Tetragonal Mn3Pt4Cu from first principles

This crystal was derived from Fe3Pt4Cu (P4/mmm; itself a constructed crystal) by replacing Fe by Mn.

Method
We optimised the atoms and lattice with plane-wave PBEsol in our DFT code, keeping the symmetry. For comparison we relaxed it with the hybrid HSE06 (our DFT code) and r2SCAN (our DFT code).

Computing times, on virtual CPUs of a shared AMD EPYC server
Method | k-points | One run
PBEsol (our DFT code) | 13×13×3 | 81 s on 1 CPU
r2SCAN (our DFT code) | 13×13×3 | 78 s on 1 CPU
MVS (VASP) | 13×13×3 | not given
HSE06 (our DFT code) | 11×11×3 | 45 s on 16 CPUs
HSE03 (our DFT code) | 11×11×3 | 42 s on 16 CPUs
PBEsol+DMFT (w2dynamics) | 12×12×2 | not given
One run is the wall time to compute the 8-atom cell from scratch, at fixed geometry with those k-points, plus any analysis of its bands, orbitals and charges, which differs between methods. DMFT's k-points and times are for primitive cells, which can have fewer atoms, and one run covers its bands and all the iterations of its loop.

PBEsol: This metal's shear constants change too much with the k-mesh or smearing to give. The formation energy's elemental references include antiferromagnetic fcc Mn. HSE06 tends to make a metal's bands too wide and its moments too large, so a GGA is often nearer to measurement. Bulk Mn3Pt4Cu was computed with parallel spins. At its relaxed geometry under PBEsol, the lower of two antiparallel starts ends about 270 meV per magnetic atom lower, so the moment, gap and stability given are not the ground state's.

Structure
data_Mn3Pt4Cu
_symmetry_space_group_name_H-M 'P4/mmm'
_symmetry_Int_Tables_number 123
_cell_length_a 2.83
_cell_length_b 2.83
_cell_length_c 13.997
_cell_angle_alpha 90
_cell_angle_beta 90
_cell_angle_gamma 90
loop_
_atom_site_label
_atom_site_fract_x
_atom_site_fract_y
_atom_site_fract_z
Mn1 0 0 0
Mn2 0 0 0.2546
Cu1 0 0 0.5
Pt1 0.5 0.5 0.1265
Pt2 0.5 0.5 0.3781

Properties
Property | Method and value
Formation energy (eV/atom) | PBEsol gives −0.218, HSE06 gives −0.661, r2SCAN gives −0.562
Spin moment per atom (μB) | PBEsol gives 1.54, HSE06 gives 1.77, r2SCAN gives 1.72
Volume per atom (Å³) | PBEsol gives 14.01, HSE06 gives 14.87, r2SCAN gives 14.59
Bulk modulus (GPa) | PBEsol gives 172, r2SCAN gives 184

It has no band gap in PBEsol, and the states at the Fermi level are mainly Mn d and Pt d. It has none in HSE06 or HSE03 either. The machine-learned potential SevenNet-l3i5 has no result, as it relaxes the crystal to another structure. Dynamical mean-field theory (PBEsol+DMFT in w2dynamics; U = 6 eV and J = 0.76 eV on Mn d) describes the paramagnet at 600 K. Such results depend on U and J. The paramagnet is a bad metal, in which d electrons of Mn scatter too strongly to form quasiparticles, so it has no mass enhancement. It has unscreened d moments of up to 3.9 μB.

Stability
At 0 K, PBEsol finds no imaginary vibration at the zone centre.